Relaxed structures: Pbam Y4C5(010) on Pnma TiSi(210)

6 cells of Y4C5(010) on 3 of TiSi(210), with [001] along [1-21]; the film is strained by +2.5% and −1.5% in the plane and −0.1% along its normal. The learned potential PET-MAD placed the film on the substrate, for up to three pairs of terminations. DFT then relaxed up to 6 Å on each side of the interface, with the rest of the substrate held and the rest of the film rigid, and the same atoms of each slab alone.

The interface (60 C, 60 Si, 60 Ti and 48 Y atoms), relaxed in r2SCAN+rVV10:
228
Lattice="4.9881 9.7399 0 -9.9762 9.7399 0 0 0 35.84" pbc="T T F"
Si 0.737 1.668 6.7
Si -3.233 6.538 6.699
Si 1.755 6.538 6.699
Si -4.251 11.408 6.7
Si 0.737 11.408 6.7
Si -3.233 16.278 6.699
Ti -3.108 4.033 7.139
Ti 1.88 4.033 7.139
Ti -4.375 8.901 7.137
Ti 0.613 8.901 7.137
Ti -3.108 13.773 7.139
Ti -4.375 18.641 7.137
Si -0.665 3.433 7.413
Si -6.817 8.303 7.411
Si -1.829 8.303 7.411
Si 3.159 8.303 7.411
Si -5.653 13.173 7.413
Si -0.665 13.173 7.413
Ti -5.636 6.01 7.558
Ti -0.648 6.01 7.558
Ti -6.835 10.879 7.556
Ti -1.847 10.879 7.556
Ti 3.141 10.879 7.556
Ti -5.636 15.75 7.558
Si -4.328 4.338 9.283
Si 0.66 4.338 9.283
Si -8.144 9.208 9.281
Si -3.156 9.208 9.281
Si 1.832 9.208 9.281
Si -4.328 14.078 9.283
Ti 0.654 1.777 9.368
Ti -3.149 6.647 9.368
Ti 1.839 6.647 9.368
Ti -4.334 11.517 9.368
Ti 0.654 11.517 9.368
Ti -3.149 16.387 9.368
Ti -1.879 3.752 9.879
Ti -5.604 8.623 9.879
Ti -0.616 8.623 9.879
Ti 4.372 8.623 9.879
Ti -6.868 13.492 9.879
Ti -1.879 13.492 9.879
Si -5.738 6.073 10.059
Si -0.75 6.073 10.059
Si -6.733 10.943 10.059
Si -1.745 10.943 10.059
Si 3.243 10.943 10.059
Si -5.738 15.813 10.059
Si -4.266 6.991 11.674
Si 0.722 6.991 11.674
Si -8.204 11.861 11.674
Si -3.216 11.861 11.674
Si 1.772 11.861 11.674
Si -4.266 16.731 11.674
Ti -4.349 4.425 11.82
Ti 0.639 4.425 11.82
Ti -8.121 9.295 11.82
Ti -3.133 9.295 11.82
Ti 1.855 9.295 11.82
Ti -4.349 14.165 11.82
Ti -0.639 1.549 12.312
Ti -1.855 6.419 12.312
Ti 3.133 6.419 12.312
Ti -5.627 11.289 12.312
Ti -0.639 11.289 12.312
Ti -1.855 16.159 12.312
Si -0.682 8.733 12.43
Si 4.256 8.722 12.441
Si -1.773 13.588 12.449
Si -1.763 3.85 12.457
Si -5.716 8.723 12.481
Si -6.774 13.598 12.469
Si -3.208 4.803 14.047
Si -9.24 9.688 14.014
Si -3.241 14.542 14.047
Si 1.755 4.786 14.145
Si -4.287 9.668 14.131
Ti 0.611 7.09 14.213
Si 0.728 9.637 14.172
Ti -3.132 11.977 14.247
Ti 1.874 11.97 14.246
Ti -4.392 16.869 14.238
Ti -4.356 7.109 14.266
Ti -8.102 11.985 14.252
Ti -1.876 9.083 14.617
Ti -0.631 13.977 14.734
Ti -0.642 4.218 14.788
Ti -6.868 9.095 14.832
Ti 3.159 9.093 14.755
Ti -5.638 13.978 14.769
Si -0.684 1.679 14.891
Si -1.77 6.521 14.909
Si 3.128 6.537 14.888
Si -5.688 11.406 14.899
Si -0.663 11.394 14.88
Si -1.848 16.273 14.869
Ti -9.313 9.768 16.42
Ti -3.153 4.875 16.506
Ti -3.24 14.623 16.522
Si -3.178 7.387 16.613
Si 1.672 7.607 16.586
Si 0.778 2.608 16.669
Si -4.347 12.301 16.701
Si 0.724 12.365 16.672
Si -3.25 17.168 16.654
Ti 1.82 5.01 16.828
Ti -4.379 9.655 16.818
Si -1.771 9.256 17.013
Ti -1.92 11.836 17.029
Ti -5.688 16.752 17.038
Ti -5.637 6.881 17.083
Ti -1.745 2.056 17.199
Ti -6.821 11.548 17.162
Si -0.789 14.134 17.25
Si -0.778 4.37 17.367
Si 3.208 9.299 17.384
Ti 0.651 9.917 17.382
Si -5.702 14.088 17.418
Ti -0.697 6.897 17.464
Si -6.896 9.104 17.537
C -4.285 8.848 18.733
C 1.575 5.379 18.842
C -5.761 5.73 18.794
C 3.686 7.996 18.758
C -0.558 2.125 18.875
C -2.296 11.845 18.968
C -6.911 10.54 19.122
Y -3.422 6.271 19.413
Y -9.252 9.399 19.419
C -1.087 6.995 19.509
C 0.558 10.114 19.466
Y 0.078 12.591 19.541
Y -1.771 9.399 19.631
Y -7.692 12.763 19.631
Y -5.881 15.711 19.868
C 0.082 2.075 20.044
C -4.085 8.554 20.028
C 3.467 8.396 20.056
C -0.696 15.082 20.089
C 1.642 5.398 20.16
Y -4.672 11.007 20.287
C -2.281 11.773 20.273
Y -2.892 14.144 20.307
Y -0.673 4.517 20.408
Y -6.4 7.787 20.371
Y 1.123 7.759 20.375
Y 2.77 10.834 20.433
C -7.044 10.262 20.471
C -3.599 16.47 20.488
C -5.197 13.362 20.598
C -2.894 3.388 20.796
C -1.318 7.028 20.84
C 0.36 10.252 20.804
C -3.272 4.553 21.206
C -4.269 17.234 21.293
C -6.161 13.702 21.397
Y 0.47 1.894 22.418
Y -3.65 8.38 22.397
Y -0.319 14.919 22.424
Y 2.047 5.14 22.494
Y 3.815 8.391 22.455
Y -1.979 11.585 22.513
C -5.91 7.518 22.821
C -4.255 10.697 22.834
C -2.588 13.962 22.817
C -0.155 4.205 22.86
C 1.518 7.524 22.887
C 3.257 10.725 22.867
Y -6.513 9.869 23.222
Y -0.746 6.643 23.285
Y 0.937 9.861 23.278
Y -4.838 13.089 23.337
Y -3.187 16.331 23.328
Y -2.379 3.347 23.354
C -4.479 4.615 24.732
C -2.816 7.862 24.732
C -8.636 11.108 24.732
C -1.153 11.108 24.732
C -6.973 14.355 24.732
C -5.31 17.601 24.732
Y 0.456 3.93 25.218
Y -5.364 7.177 25.218
Y 2.118 7.177 25.218
Y -3.701 10.423 25.218
Y 3.781 10.423 25.218
Y -2.038 13.67 25.218
C -1.809 3.096 25.682
C -0.146 6.343 25.682
C -5.966 9.59 25.682
C 1.516 9.59 25.682
C -4.303 12.836 25.682
C -2.64 16.083 25.682
C -4.768 4.741 26.031
C -3.105 7.987 26.031
C -8.925 11.234 26.031
C -1.442 11.234 26.031
C -7.262 14.481 26.031
C -5.599 17.727 26.031
Y -2.451 5.557 26.373
Y -8.271 8.803 26.373
Y -0.788 8.803 26.373
Y -6.608 12.05 26.373
Y 0.874 12.05 26.373
Y -4.945 15.297 26.373
C -1.645 3.071 27.011
C 0.018 6.317 27.011
C -5.802 9.564 27.011
C 1.68 9.564 27.011
C -4.139 12.811 27.011
C -2.476 16.057 27.011
Y 0.509 1.732 28.314
Y 2.171 4.978 28.314
Y -3.648 8.225 28.314
Y 3.834 8.225 28.314
Y -1.985 11.472 28.314
Y -0.323 14.718 28.314
C -3.007 5.866 28.697
C -8.827 9.113 28.697
C -1.344 9.113 28.697
C -7.164 12.359 28.697
C 0.318 12.359 28.697
C -5.501 15.606 28.697
Y -2.49 3.593 29.196
Y -0.827 6.839 29.196
Y -6.646 10.086 29.196
Y 0.836 10.086 29.196
Y -4.984 13.332 29.196
Y -3.321 16.579 29.196

The strained slab of Pbam Y4C5(010) alone (60 C and 48 Y atoms), relaxed in r2SCAN+rVV10:
108
Lattice="4.9881 9.7399 0 -9.9762 9.7399 0 0 0 24" pbc="T T F"
C -0.13 1.619 6.88
C 1.556 4.864 6.869
C -4.271 8.105 6.877
C 3.216 8.081 6.887
C -2.595 11.337 6.878
C -0.947 14.583 6.885
Y -1.962 9.141 7.229
Y -0.302 12.394 7.218
Y -6.115 15.634 7.211
Y -3.631 5.915 7.26
Y -7.782 12.409 7.27
Y -4.462 18.918 7.282
C -3.051 3.587 7.906
C -1.362 6.832 7.904
C -7.173 10.093 7.924
C 0.286 10.069 7.907
C -5.51 13.324 7.919
C -3.881 16.575 7.915
C -0.092 2.132 8.073
C 1.581 5.349 8.073
C -4.239 8.618 8.068
C 3.233 8.637 8.059
C -2.575 11.87 8.061
C -0.922 15.132 8.061
Y -0.677 4.44 8.472
Y -6.489 7.696 8.465
Y 1.002 7.673 8.454
Y -4.816 10.931 8.459
Y 2.648 10.937 8.475
Y -3.156 14.18 8.466
C -3.493 3.881 9.108
C -1.83 7.127 9.097
C -7.669 10.389 9.107
C -0.162 10.374 9.102
C -5.993 13.637 9.101
C -4.323 16.872 9.114
Y 0.488 1.819 10.429
Y 2.155 5.062 10.428
Y -3.661 8.313 10.426
Y 3.81 8.314 10.425
Y -1.999 11.562 10.425
Y -0.341 14.811 10.426
C -0.162 4.197 10.831
C -5.976 7.443 10.826
C 1.505 7.439 10.825
C -4.311 10.69 10.825
C 3.163 10.684 10.834
C -2.65 13.934 10.827
Y -2.413 3.309 11.382
Y -0.746 6.556 11.376
Y -6.564 9.804 11.374
Y 0.912 9.798 11.38
Y -4.902 13.048 11.376
Y -3.241 16.297 11.381
C -4.494 4.561 12.745
C -2.831 7.808 12.745
C -8.65 11.054 12.745
C -1.168 11.054 12.745
C -6.988 14.301 12.745
C -5.325 17.547 12.745
Y 0.441 3.876 13.231
Y -5.379 7.123 13.231
Y 2.103 7.123 13.231
Y -3.716 10.369 13.231
Y 3.766 10.369 13.231
Y -2.053 13.616 13.231
C -1.824 3.042 13.695
C -0.161 6.289 13.695
C -5.981 9.536 13.695
C 1.501 9.536 13.695
C -4.318 12.782 13.695
C -2.655 16.029 13.695
C -4.783 4.687 14.044
C -3.12 7.933 14.044
C -8.939 11.18 14.044
C -1.457 11.18 14.044
C -7.277 14.427 14.044
C -5.614 17.673 14.044
Y -2.466 5.503 14.386
Y -8.285 8.749 14.386
Y -0.803 8.749 14.386
Y -6.623 11.996 14.386
Y 0.859 11.996 14.386
Y -4.96 15.243 14.386
C -1.66 3.017 15.024
C 0.003 6.263 15.024
C -5.817 9.51 15.024
C 1.665 9.51 15.024
C -4.154 12.757 15.024
C -2.491 16.003 15.024
Y 0.494 1.678 16.327
Y 2.156 4.924 16.327
Y -3.663 8.171 16.327
Y 3.819 8.171 16.327
Y -2 11.418 16.327
Y -0.338 14.664 16.327
C -3.022 5.812 16.71
C -8.841 9.059 16.71
C -1.359 9.059 16.71
C -7.179 12.305 16.71
C 0.303 12.305 16.71
C -5.516 15.552 16.71
Y -2.504 3.539 17.209
Y -0.842 6.785 17.209
Y -6.661 10.032 17.209
Y 0.821 10.032 17.209
Y -4.998 13.278 17.209
Y -3.336 16.525 17.209

The interface (60 C, 60 Si, 60 Ti and 48 Y atoms), relaxed in r2SCAN+rVV10:
228
Lattice="4.9881 9.7399 0 -9.9762 9.7399 0 0 0 36" pbc="T T F"
Si 0.737 1.668 6.519
Si -3.233 6.538 6.518
Si 1.755 6.538 6.518
Si -4.251 11.408 6.519
Si 0.737 11.408 6.519
Si -3.233 16.278 6.518
Ti -3.108 4.033 6.958
Ti 1.88 4.033 6.958
Ti -4.375 8.901 6.956
Ti 0.613 8.901 6.956
Ti -3.108 13.773 6.958
Ti -4.375 18.641 6.956
Si -0.665 3.433 7.231
Si -6.817 8.303 7.23
Si -1.829 8.303 7.23
Si 3.159 8.303 7.23
Si -5.653 13.173 7.231
Si -0.665 13.173 7.231
Ti -5.636 6.01 7.377
Ti -0.648 6.01 7.377
Ti -6.835 10.879 7.375
Ti -1.847 10.879 7.375
Ti 3.141 10.879 7.375
Ti -5.636 15.75 7.377
Si -4.328 4.338 9.101
Si 0.66 4.338 9.101
Si -8.144 9.208 9.1
Si -3.156 9.208 9.1
Si 1.832 9.208 9.1
Si -4.328 14.078 9.101
Ti 0.654 1.777 9.187
Ti -3.149 6.647 9.187
Ti 1.839 6.647 9.187
Ti -4.334 11.517 9.187
Ti 0.654 11.517 9.187
Ti -3.149 16.387 9.187
Ti -1.879 3.752 9.698
Ti -5.604 8.623 9.698
Ti -0.616 8.623 9.698
Ti 4.372 8.623 9.698
Ti -6.868 13.492 9.698
Ti -1.879 13.492 9.698
Si -5.738 6.073 9.878
Si -0.75 6.073 9.878
Si -6.733 10.943 9.877
Si -1.745 10.943 9.877
Si 3.243 10.943 9.877
Si -5.738 15.813 9.878
Si -4.266 6.991 11.492
Si 0.722 6.991 11.492
Si -8.204 11.861 11.492
Si -3.216 11.861 11.492
Si 1.772 11.861 11.492
Si -4.266 16.731 11.492
Ti -4.349 4.425 11.639
Ti 0.639 4.425 11.639
Ti -8.121 9.295 11.639
Ti -3.133 9.295 11.639
Ti 1.855 9.295 11.639
Ti -4.349 14.165 11.639
Ti -0.639 1.549 12.13
Ti -1.855 6.419 12.13
Ti 3.133 6.419 12.13
Ti -5.627 11.289 12.13
Ti -0.639 11.289 12.13
Ti -1.855 16.159 12.13
Si -6.796 13.597 12.209
Si -1.763 3.849 12.277
Si -5.71 8.726 12.29
Si -0.732 8.721 12.261
Si 4.296 8.727 12.294
Si -1.757 13.594 12.305
Si -3.257 4.807 13.841
Si 0.732 9.687 13.827
Si 1.768 4.796 13.894
Si -4.251 9.672 13.936
Si -3.166 14.569 13.936
Si -9.245 9.644 14.034
Ti -4.379 7.123 14.059
Ti 0.646 7.119 14.075
Ti -8.089 11.966 14.087
Ti -3.119 11.998 14.088
Ti 1.867 11.998 14.073
Ti -4.34 16.839 14.061
Ti -5.566 13.931 14.305
Ti 3.119 9.081 14.539
Ti -0.667 4.237 14.618
Si -1.825 6.549 14.595
Ti -6.804 9.091 14.625
Ti -1.84 9.136 14.574
Si -0.693 1.658 14.732
Si -5.636 11.409 14.683
Si -0.697 11.421 14.667
Ti -0.644 13.979 14.666
Si 3.218 6.507 14.764
Si -1.749 16.274 14.861
Ti -3.14 4.934 16.259
Si -3.142 7.522 16.34
Ti 0.617 9.748 16.251
Ti 1.749 4.89 16.419
Si 0.669 12.347 16.439
Si -3.296 17.257 16.444
Si 1.77 7.452 16.53
Ti -4.3 9.842 16.517
Ti -3.159 14.673 16.485
Si 0.592 2.626 16.565
Si -4.319 12.389 16.641
Si -5.763 14.246 16.639
Ti -0.598 6.887 16.656
Ti -6.902 11.866 16.729
Ti -1.95 2.092 16.863
Ti -1.896 11.715 16.866
Si 3.039 9.341 17.092
Ti -9.434 9.888 17.22
Si -6.69 9.137 17.288
Si -1.678 9.234 17.25
Ti -5.847 16.681 17.316
Si -0.85 4.459 17.406
Ti -5.298 6.75 17.402
Si -0.859 13.962 17.506
C -2.392 9.784 18.995
Y 0.128 10.611 19.044
Y -3.412 4.129 19.072
Y -2.066 7.215 19.102
C -0.749 12.922 19.205
Y -5.61 14.063 19.228
Y -3.688 17.371 19.229
C -4.383 6.525 19.338
Y -7.25 10.959 19.322
C -9.422 9.92 19.379
C -6.066 16.447 19.37
C -7.86 13.28 19.547
Y -0.173 2.556 19.738
Y 1.486 5.864 19.696
Y 3.263 9.065 19.848
Y -2.961 12.05 19.833
Y -4.757 8.878 19.881
Y -1.447 15.238 20.058
C -2.612 3.786 21.314
C -1.01 6.979 21.294
C 0.759 10.207 21.319
C -6.562 10.17 21.419
C -4.846 13.389 21.399
C -3.207 16.661 21.441
Y -1.721 9.458 21.756
Y -0.072 12.676 21.789
Y -3.49 6.246 21.866
Y -9.119 9.628 21.893
Y -7.518 12.908 21.934
Y -5.782 16.115 21.859
C 0.18 2.277 22.131
C 1.853 5.576 22.092
C -4.018 8.68 22.14
C -2.345 11.864 22.132
C 3.561 8.755 22.191
C -0.7 15.075 22.254
C -2.765 3.814 22.63
C -1.113 7.075 22.615
C 0.571 10.304 22.641
C -6.87 10.322 22.707
C -5.207 13.576 22.663
C -3.534 16.805 22.72
Y -0.48 4.695 22.997
Y 1.207 7.932 23.005
Y -4.599 11.129 23.036
Y 2.869 11.167 23.015
Y -6.265 7.889 23.072
Y -2.931 14.359 23.095
C 2.02 5.455 23.416
C -3.737 8.577 23.445
C -2.115 11.809 23.448
C 0.372 2.163 23.451
C 3.765 8.63 23.502
C -5.39 5.27 23.554
Y -3.305 4.103 24.92
Y -1.643 7.349 24.92
Y -7.462 10.596 24.92
Y 0.02 10.596 24.92
Y -5.799 13.843 24.92
Y -4.137 17.089 24.92
C -1.074 4.997 25.459
C -6.894 8.243 25.459
C 0.589 8.243 25.459
C -5.231 11.49 25.459
C 2.251 11.49 25.459
C -3.568 14.737 25.459
Y -0.402 2.599 25.866
Y 1.26 5.845 25.866
Y -4.559 9.092 25.866
Y 2.923 9.092 25.866
Y -2.896 12.338 25.866
Y -1.234 15.585 25.866
C -4.407 4.758 27.19
C -2.744 8.005 27.19
C -8.563 11.251 27.19
C -1.081 11.251 27.19
C -6.901 14.498 27.19
C -5.238 17.744 27.19
Y -1.482 5.202 27.873
Y -7.301 8.449 27.873
Y 0.181 8.449 27.873
Y -5.638 11.696 27.873
Y 1.844 11.696 27.873
Y -3.976 14.942 27.873
C -0.842 2.778 28.228
C 0.821 6.025 28.228
C -4.999 9.272 28.228
C 2.483 9.272 28.228
C -3.336 12.518 28.228
C -1.673 15.765 28.228
C -3.779 4.379 28.293
C -2.116 7.625 28.293
C -7.936 10.872 28.293
C -0.454 10.872 28.293
C -6.273 14.119 28.293
C -4.61 17.365 28.293
Y -0.237 0.324 28.91
Y 1.426 3.57 28.91
Y -4.394 6.817 28.91
Y 3.089 6.817 28.91
Y -2.731 10.063 28.91
Y -1.068 13.31 28.91
C -0.782 2.625 29.512
C 0.88 5.872 29.512
C -4.939 9.118 29.512
C 2.543 9.118 29.512
C -3.276 12.365 29.512
C -1.614 15.611 29.512

The strained slab of Pbam Y4C5(010) alone (60 C and 48 Y atoms), relaxed in r2SCAN+rVV10:
108
Lattice="4.9881 9.7399 0 -9.9762 9.7399 0 0 0 24" pbc="T T F"
Y -3.45 4.291 6.774
Y -1.787 7.538 6.774
Y -7.606 10.784 6.774
Y -0.124 10.785 6.774
Y -5.944 14.031 6.774
Y -4.281 17.278 6.774
C -3.933 6.585 7.229
C -9.752 9.832 7.229
C -2.27 9.832 7.229
C -8.09 13.079 7.229
C -0.608 13.079 7.229
C -6.427 16.325 7.229
Y -0.393 2.471 7.615
Y 1.27 5.718 7.615
Y -4.549 8.964 7.615
Y 2.933 8.964 7.615
Y -2.887 12.211 7.615
Y -1.224 15.458 7.615
C -2.628 3.808 8.994
C -0.965 7.054 8.994
C -6.784 10.301 8.994
C 0.698 10.301 8.994
C -5.122 13.548 8.994
C -3.459 16.794 8.994
Y -3.406 6.303 9.579
Y -9.225 9.55 9.579
Y -1.743 9.55 9.579
Y -7.562 12.796 9.579
Y -0.08 12.796 9.579
Y -5.9 16.043 9.579
C 0.094 2.245 9.918
C 1.756 5.492 9.918
C -4.063 8.738 9.918
C 3.419 8.738 9.918
C -2.4 11.985 9.918
C -0.738 15.232 9.918
C -2.76 3.839 10.323
C -1.097 7.086 10.323
C -6.917 10.332 10.323
C 0.566 10.332 10.323
C -5.254 13.579 10.323
C -3.591 16.826 10.323
Y -0.508 4.686 10.736
Y -6.327 7.933 10.736
Y 1.155 7.933 10.736
Y -4.664 11.179 10.736
Y 2.818 11.179 10.736
Y -3.002 14.426 10.736
C 0.418 2.085 11.197
C -5.401 5.331 11.197
C 2.081 5.331 11.197
C -3.738 8.578 11.197
C 3.744 8.578 11.197
C -2.075 11.824 11.197
Y -3.333 4.112 12.611
Y -1.67 7.358 12.611
Y -7.49 10.605 12.611
Y -0.008 10.605 12.611
Y -5.827 13.852 12.611
Y -4.165 17.098 12.611
C -1.102 5.006 13.15
C -6.921 8.252 13.15
C 0.561 8.252 13.15
C -5.259 11.499 13.15
C 2.223 11.499 13.15
C -3.596 14.745 13.15
Y -0.43 2.607 13.557
Y 1.232 5.854 13.557
Y -4.587 9.101 13.557
Y 2.895 9.101 13.557
Y -2.924 12.347 13.557
Y -1.262 15.594 13.557
C -4.435 4.767 14.881
C -2.772 8.014 14.881
C -8.591 11.26 14.881
C -1.109 11.26 14.881
C -6.929 14.507 14.881
C -5.266 17.753 14.881
Y -1.51 5.211 15.563
Y -7.329 8.458 15.563
Y 0.153 8.458 15.563
Y -5.666 11.704 15.563
Y 1.816 11.704 15.563
Y -4.004 14.951 15.563
C -0.87 2.787 15.918
C 0.793 6.034 15.918
C -5.027 9.28 15.918
C 2.456 9.28 15.918
C -3.364 12.527 15.918
C -1.701 15.774 15.918
C -3.807 4.388 15.984
C -2.144 7.634 15.984
C -7.964 10.881 15.984
C -0.481 10.881 15.984
C -6.301 14.128 15.984
C -4.638 17.374 15.984
Y -0.265 0.332 16.601
Y 1.398 3.579 16.601
Y -4.421 6.826 16.601
Y 3.061 6.826 16.601
Y -2.759 10.072 16.601
Y -1.096 13.319 16.601
C -0.81 2.634 17.203
C 0.852 5.88 17.203
C -4.967 9.127 17.203
C 2.515 9.127 17.203
C -3.304 12.374 17.203
C -1.642 15.62 17.203
